Relaxed structures from a DFT study of interstitial H near the interface of SiO2 on Si(111)

They can include metastable forms and reference structures, such as a clean host or a free molecule. Learned potentials proposed many of the starting structures, and made any amorphous part.

A periodic cell (H13O170Si364, charge -1), relaxed in HSE06:
547
Lattice="11.5491 13.3358 0 -11.5491 13.3358 0 -0.2515 0.7446 30.4363" pbc="T T T"
Si -2.006 3.615 0.566
Si -1.986 16.947 0.561
Si -0.103 0.28 0.708
Si 0.028 6.901 0.743
Si 1.87 10.235 0.694
Si -5.944 10.334 0.703
Si -1.965 10.259 0.685
Si 5.599 10.336 0.704
Si -3.924 13.533 0.661
Si 7.61 13.54 0.666
Si -0.09 13.608 0.717
Si 0.029 20.235 0.745
Si 3.758 20.269 0.748
Si -1.966 23.593 0.688
Si 1.85 23.613 0.744
Si 1.961 3.455 0.76
Si 3.766 6.926 0.751
Si -7.765 13.727 0.801
Si 3.804 13.718 0.769
Si 1.959 16.792 0.757
Si -5.86 16.926 0.843
Si 5.67 16.927 0.843
Si -3.932 6.854 0.863
Si -3.928 20.19 0.862
Si 1.886 12.488 1.335
Si -3.958 9.168 1.365
Si 7.586 9.17 1.363
Si -3.884 15.794 1.41
Si 7.65 15.798 1.412
Si -0.085 2.506 1.451
Si 1.901 5.722 1.492
Si -1.937 5.799 1.489
Si -0.052 9.136 1.496
Si 3.761 9.141 1.542
Si -7.794 9.154 1.533
Si -9.694 12.522 1.454
Si -5.868 12.526 1.512
Si -1.993 12.468 1.487
Si 5.684 12.523 1.527
Si 9.546 12.474 1.48
Si -0.075 15.836 1.451
Si -1.935 19.134 1.488
Si 1.901 19.057 1.496
Si -0.058 22.472 1.502
Si -5.879 19.145 1.594
Si 5.664 19.149 1.591
Si -7.721 15.838 1.767
Si 3.818 15.823 1.767
H 0.168 13.474 3.059
Si 1.568 12.654 3.652
Si -0.077 2.493 3.827
Si -1.971 5.791 3.844
Si -0.074 9.116 3.848
Si -3.936 9.165 3.765
Si 7.604 9.167 3.764
Si -9.71 12.498 3.825
Si -2.006 12.474 3.831
Si 9.533 12.478 3.836
Si -3.894 15.805 3.798
Si -0.072 15.832 3.819
Si 7.644 15.8 3.798
Si -1.967 19.147 3.845
Si 1.875 5.775 3.855
Si -7.778 9.153 3.876
Si 3.766 9.201 3.887
Si -5.869 12.494 3.866
Si 5.638 12.477 3.881
Si 1.865 19.113 3.859
Si -5.865 19.164 3.923
Si 5.684 19.164 3.921
Si -0.078 22.478 3.851
Si -7.755 15.821 4.055
Si 3.811 15.835 4.056
Si -3.913 4.69 4.603
Si -0.058 4.696 4.649
Si -2.02 8.03 4.591
Si 1.863 8.016 4.609
Si -5.834 8.063 4.636
Si 5.693 8.071 4.63
Si -0.109 11.334 4.615
Si -7.795 11.385 4.638
Si -3.938 11.372 4.605
Si 7.594 11.375 4.6
Si 3.622 11.46 4.583
Si -1.98 14.698 4.605
Si 9.558 14.703 4.614
Si -3.908 18.035 4.599
Si -0.07 18.035 4.647
Si -2.025 21.384 4.595
Si 1.848 21.352 4.617
Si -0.082 24.711 4.611
Si 3.781 4.719 4.729
Si -9.722 14.7 4.665
Si -5.801 14.7 4.674
Si 1.839 14.745 4.669
Si 5.748 14.688 4.672
Si 3.781 18.066 4.727
Si 3.765 11.379 6.944
Si -3.913 4.705 6.961
Si -0.065 4.703 6.997
Si -2.007 8.039 6.964
Si 1.853 8.031 6.962
Si -5.839 8.054 6.991
Si 5.709 8.06 6.985
Si -7.782 11.377 6.997
Si -3.925 11.36 6.966
Si -0.075 11.361 6.965
Si 7.62 11.361 6.963
Si -9.717 14.696 7.02
Si -5.819 14.696 7.017
Si -1.995 14.704 6.965
Si 1.843 14.697 7.018
Si 5.722 14.694 7.015
Si 9.55 14.703 6.975
Si -3.908 18.043 6.958
Si -0.065 18.042 6.994
Si -2.008 21.376 6.967
Si 1.851 21.363 6.97
Si -0.082 24.707 6.969
Si 3.781 4.715 7.054
Si 3.777 18.049 7.053
Si 1.849 10.255 7.744
Si -1.994 16.928 7.75
Si -0.093 0.246 7.788
Si -1.997 3.593 7.752
Si 1.85 3.59 7.79
Si -3.922 6.926 7.769
Si -0.071 6.935 7.755
Si 3.782 6.947 7.774
Si -5.847 10.273 7.777
Si -1.997 10.26 7.763
Si 5.686 10.281 7.764
Si -7.768 13.6 7.786
Si -3.902 13.575 7.77
Si -0.088 13.578 7.775
Si 3.78 13.585 7.782
Si 7.639 13.575 7.771
Si -5.821 16.931 7.762
Si 1.846 16.924 7.79
Si 5.724 16.927 7.762
Si -3.927 20.265 7.767
Si -0.075 20.268 7.76
Si 3.782 20.278 7.777
Si -2.003 23.597 7.762
Si 1.836 23.586 7.75
Si -1.998 3.6 10.1
Si 1.852 3.593 10.134
Si -3.926 6.931 10.135
Si -0.062 6.935 10.114
Si 3.782 6.933 10.118
Si 1.832 10.241 10.096
Si -5.847 10.269 10.131
Si -1.997 10.262 10.128
Si 5.703 10.27 10.121
Si -3.915 13.576 10.119
Si -0.096 13.578 10.132
Si 3.779 13.596 10.145
Si 7.631 13.576 10.12
Si 11.451 13.58 10.144
Si -5.816 16.93 10.104
Si -1.996 16.935 10.097
Si 1.851 16.93 10.133
Si 5.73 16.929 10.104
Si -3.925 20.268 10.132
Si -0.063 20.271 10.117
Si 3.781 20.268 10.122
Si -1.997 23.6 10.128
Si 1.828 23.578 10.104
Si -7.771 13.6 10.151
Si -0.088 2.482 10.884
Si -1.984 5.827 10.882
Si 1.864 5.818 10.908
Si -0.085 9.142 10.939
Si -7.784 9.156 10.878
Si -3.916 9.161 10.915
Si 3.768 9.157 10.875
Si -9.71 12.459 10.882
Si -5.84 12.485 10.932
Si 1.84 12.457 10.877
Si 5.707 12.482 10.932
Si -7.746 15.85 10.887
Si -3.9 15.799 10.883
Si -0.087 15.815 10.881
Si 3.801 15.846 10.885
Si 7.647 15.799 10.883
Si -5.855 19.142 10.907
Si 5.694 19.14 10.908
Si -1.985 19.162 10.882
Si 1.863 19.153 10.911
Si -3.918 22.499 10.912
Si -0.089 22.478 10.943
Si -2.018 12.475 10.955
Si 9.528 12.475 10.959
Si -0.083 2.485 13.224
Si -1.968 5.831 13.229
Si 3.761 9.153 13.212
Si -9.72 12.443 13.225
Si 1.829 12.442 13.221
Si -3.887 15.796 13.229
Si -0.083 15.819 13.221
Si 7.661 15.796 13.229
Si -7.732 15.877 13.232
Si 3.817 15.876 13.23
Si -1.968 19.166 13.228
Si 3.759 22.488 13.215
Si 1.876 5.816 13.268
Si -0.101 9.131 13.316
Si -3.913 9.165 13.275
Si -5.845 12.487 13.296
Si -2.046 12.484 13.328
Si 5.704 12.485 13.295
Si 9.502 12.484 13.331
Si -5.862 19.13 13.265
Si 5.686 19.129 13.266
Si 1.875 19.152 13.27
Si -3.911 22.501 13.273
Si -0.102 22.467 13.32
Si -9.662 14.706 13.834
Si 1.887 14.705 13.832
Si -3.885 4.694 13.929
Si -5.856 8.042 13.942
Si 5.694 8.043 13.941
Si -3.885 18.03 13.928
Si -0.054 4.702 14.018
Si 1.866 8.034 14.046
Si -7.783 11.357 14.02
Si 3.766 11.357 14.018
Si -5.831 14.739 14.02
Si 5.717 14.738 14.019
Si -0.054 18.036 14.017
Si 1.864 21.37 14.049
Si -2.037 8.013 14.128
Si -0.119 11.37 14.062
Si -1.975 14.721 14.109
Si 9.573 14.722 14.109
Si -2.038 21.347 14.128
Si -0.12 24.707 14.065
Si -3.96 11.354 14.179
Si 7.588 11.353 14.18
Si -7.78 18.064 14.178
Si 3.769 18.062 14.178
Si -9.622 14.682 16.115
Si 1.927 14.681 16.114
Si -3.861 17.995 16.241
Si 7.689 17.995 16.241
Si -5.86 8.041 16.256
Si 5.689 8.042 16.255
Si -0.022 4.711 16.364
Si 1.876 8.037 16.398
Si -7.815 11.344 16.364
Si 3.733 11.344 16.362
Si -0.18 11.364 16.419
Si -5.834 14.749 16.363
Si 5.715 14.749 16.362
Si -0.022 18.046 16.363
Si 1.876 21.372 16.401
Si -0.18 24.699 16.422
Si -2.075 7.949 16.524
Si -1.945 14.744 16.5
Si 9.604 14.744 16.499
Si -2.076 21.283 16.523
Si -4.007 11.333 16.598
Si 7.543 11.332 16.598
Si -7.78 18.072 16.622
Si 3.768 18.071 16.622
Si -7.752 13.585 17.021
Si 3.798 13.584 17.02
Si 1.815 3.451 17.145
Si -4.101 6.791 17.149
Si 1.762 10.275 17.087
Si -11.48 13.624 17.056
Si 0.07 13.624 17.055
Si 1.815 16.785 17.145
Si -4.102 20.126 17.149
Si 1.763 23.611 17.089
Si -1.935 3.68 17.228
Si -0.041 6.926 17.165
Si -3.937 13.643 17.165
Si 7.611 13.642 17.163
Si -5.751 16.981 17.152
Si -1.935 17.016 17.228
Si 5.798 16.981 17.152
Si -0.041 20.261 17.165
Si 3.851 7.056 17.3
Si -5.995 10.155 17.266
Si -2.065 10.169 17.303
Si 5.554 10.156 17.265
Si 3.851 20.391 17.301
Si -2.065 23.502 17.304
H -7.808 13.62 18.5
H 3.742 13.619 18.499
O -11.001 13.796 18.634
O 0.549 13.795 18.634
O 1.527 2.994 18.723
O -4.64 6.471 18.7
O 1.645 10.306 18.719
O 1.527 16.329 18.723
O -4.641 19.807 18.7
O 1.647 23.643 18.721
O -4.115 13.859 18.79
O 7.435 13.859 18.788
O -5.415 17.22 18.759
O 6.134 17.221 18.759
O -1.821 3.914 18.867
O 4.137 7.451 18.903
O -6.304 9.852 18.88
O 5.244 9.854 18.879
O -1.822 17.251 18.866
O 4.137 20.786 18.904
O -2.013 9.967 18.952
O -2.011 23.295 18.952
Si 0.172 6.824 19.494
Si -10.348 14.968 19.54
Si 1.202 14.967 19.54
Si 0.171 20.158 19.494
Si -4.99 18.515 19.644
Si 6.56 18.516 19.644
Si -7.007 8.732 19.848
Si 4.54 8.734 19.847
H 1.216 5.844 19.871
H 1.215 19.179 19.872
O -1.286 6.271 20.038
O -1.287 19.608 20.039
O 0.608 8.285 20.103
Si 1.616 9.564 20.142
O -3.574 11.685 20.111
O 7.979 11.68 20.101
O 0.61 21.62 20.103
Si 1.617 22.898 20.143
Si -2.026 4.825 20.201
Si -3.519 13.291 20.161
Si 8.031 13.286 20.156
Si -2.027 18.161 20.201
O -2.007 13.797 20.349
O 9.542 13.796 20.347
O -9.005 14.433 20.261
O 2.545 14.433 20.261
Si -2.649 10.389 20.376
Si -2.648 23.721 20.374
O -3.618 4.916 20.452
O 3.144 9.199 20.514
O -3.618 18.252 20.452
O 3.145 22.534 20.515
O 0.134 1.901 20.716
O 0.136 15.236 20.716
O -6.235 18.716 20.672
O 5.316 18.717 20.673
O -3.563 9.247 21.05
O -6.015 8.5 21.13
O 5.533 8.504 21.129
O -3.563 22.583 21.052
O 1.116 10.648 21.217
O 1.117 23.983 21.219
O -1.493 10.718 21.432
O -4.35 13.829 21.399
O 7.197 13.815 21.395
Si -0.904 14.23 21.436
Si 10.644 14.23 21.434
O -1.493 24.054 21.429
O -1.419 4.155 21.519
O 4.765 14.724 21.549
O -1.419 17.49 21.517
O -6.786 14.726 21.55
Si -8.383 14.8 21.697
Si 3.168 14.799 21.696
O -0.154 12.897 21.941
O -0.153 26.234 21.939
Si -4.834 9.159 22.048
Si 6.713 9.162 22.048
Si -0.116 11.287 22.021
Si -0.116 24.623 22.019
O -8.835 16.295 22.132
O 2.716 16.293 22.133
Si -6.359 18.848 22.281
Si 5.192 18.847 22.282
Si -5.519 14.219 22.396
Si 6.033 14.217 22.393
O 1.391 6.829 22.599
O -5.238 10.618 22.616
O 6.313 10.623 22.614
O -1.521 15.117 22.648
O 10.025 15.115 22.646
O 1.392 20.159 22.598
O -4.911 6.091 22.682
O -4.914 19.43 22.679
O 3.941 6.441 22.764
O -8.906 13.776 22.844
O 2.646 13.774 22.843
O 3.943 19.776 22.765
Si -1.118 3.346 22.867
Si -1.117 16.683 22.867
H 0.616 7.246 22.976
H 0.614 20.567 22.976
O -6.429 17.441 23.072
O 5.122 17.439 23.07
O 0.422 3.438 23.241
O 0.424 16.78 23.239
O -5.959 12.974 23.292
O 5.593 12.979 23.298
O -4.433 8.397 23.44
O -4.957 15.343 23.39
O 6.604 15.347 23.376
O -4.439 21.736 23.441
Si 1.985 3.389 23.519
O 0.017 10.828 23.548
Si 1.986 16.723 23.52
O 0.015 24.168 23.548
Si 2.554 6.343 23.617
Si 2.555 19.675 23.618
Si -5.504 11.565 23.892
Si 6.045 11.567 23.893
Si -4.519 6.889 24.013
Si -4.52 20.227 24.011
O -1.861 4.011 24.12
O 2.446 4.807 24.067
Si 5.993 16.611 24.144
O -1.861 17.349 24.118
O 2.451 18.14 24.069
Si -5.561 16.615 24.151
Si -9.281 14.04 24.405
Si 2.267 14.037 24.404
O -3.123 6.322 24.633
O -3.122 19.662 24.625
O -10.796 13.594 24.677
O 0.753 13.588 24.673
O -9.209 15.63 24.651
O 2.337 15.627 24.651
O -6.73 11.055 24.802
O 4.819 11.054 24.801
O -4.328 17.401 24.802
O 7.221 17.397 24.803
O -4.216 11.751 24.868
O 7.334 11.75 24.87
H -1.687 13.102 24.9
H 9.86 13.102 24.895
O 2.371 7.141 25.022
Si 0.722 10.577 24.967
O 2.301 10.877 24.956
O 2.369 20.475 25.022
Si 0.722 23.914 24.965
O 2.3 24.215 24.956
Si -2.905 4.757 25.068
Si -2.905 18.098 25.065
O -5.742 19.964 25.061
O 5.806 19.97 25.061
O 0.588 9.016 25.301
O -8.241 13.248 25.35
O 3.308 13.246 25.35
O 0.588 22.352 25.298
O -6.53 16.2 25.371
O 5.023 16.182 25.358
Si -8.002 11.665 25.588
Si 3.547 11.663 25.588
Si -0.432 13.062 25.646
Si -0.434 26.396 25.642
O 0.009 11.543 26.045
O 0.008 24.879 26.043
Si 1.469 7.93 26.106
Si 1.469 21.267 26.104
Si -4.01 11.978 26.462
Si 7.534 11.977 26.465
O -2.454 4.641 26.614
O -2.455 17.991 26.611
Si -5.812 19.61 26.646
Si 5.73 19.607 26.643
O -4.029 13.543 26.848
O -2.612 11.296 26.91
O 8.936 11.305 26.916
O 7.506 13.541 26.853
Si -6.458 16.594 26.937
Si 5.077 16.587 26.923
O 0.338 7.127 26.966
O -0.562 13.963 26.962
O 10.978 13.96 26.961
O -5.753 18.049 27.035
O 5.78 18.043 27.021
O 0.339 20.469 26.969
O -4.509 7.011 27.179
O 2.466 8.578 27.203
O -7.785 11.454 27.178
O 3.764 11.452 27.178
O -4.505 20.363 27.174
O 2.467 21.92 27.198
O 4.368 6.806 27.277
O -5.189 11.262 27.269
O 6.359 11.252 27.268
O 4.364 20.142 27.277
O -7.909 16.657 27.614
O 3.617 16.652 27.578
O -5.626 15.465 27.72
O 5.913 15.471 27.719
O -0.617 3.143 27.803
O -0.923 9.366 27.798
O 8.48 15.745 27.804
O -3.063 15.755 27.791
O -0.609 16.491 27.774
O -0.921 22.71 27.798
Si -2.129 3.702 27.897
O -9.975 15.119 27.934
Si -2.12 17.046 27.888
Si 3.76 8.081 28.037
O -6.664 9.234 28.02
O 4.881 9.232 28.03
Si -6.534 10.838 28.01
Si 5.012 10.836 28.013
Si -4.239 14.692 27.965
Si 7.294 14.691 27.968
O 1.564 15.103 27.983
Si 3.761 21.421 28.033
Si -0.022 1.658 28.056
O -2.08 7.045 28.1
Si -0.643 7.782 28.086
Si -2.241 10.266 28.098
Si -0.038 15 28.069
O -2.078 20.389 28.105
Si -0.642 21.126 28.088
Si -2.239 23.608 28.102
O -3.481 9.23 28.241
Si -3.576 7.622 28.307
Si -3.574 20.965 28.309
O -3.478 22.573 28.253
Si -8.854 15.973 28.718
Si 2.7 15.981 28.716
O -2.324 4.417 29.34
O -2.315 17.755 29.334
O -0.447 1.082 29.5
O 0.006 7.608 29.544
O 3.394 7.68 29.543
O -2.082 11.084 29.473
O -6.481 11.343 29.53
O 5.071 11.348 29.53
O -4.229 14.087 29.455
O 7.307 14.086 29.46
O -0.524 14.459 29.501
O 0.01 20.959 29.546
O 3.392 21.03 29.54
O -2.075 24.427 29.477
O 1.994 3.814 29.601
H 1.621 10.856 29.644
O -8.038 14.911 29.637
O 3.568 14.948 29.618
O 2.012 17.167 29.598
O -4.26 7.23 29.695
O -4.264 20.567 29.693
H 1.614 24.319 29.689
H -6.278 17.69 29.799
H 5.273 17.696 29.797
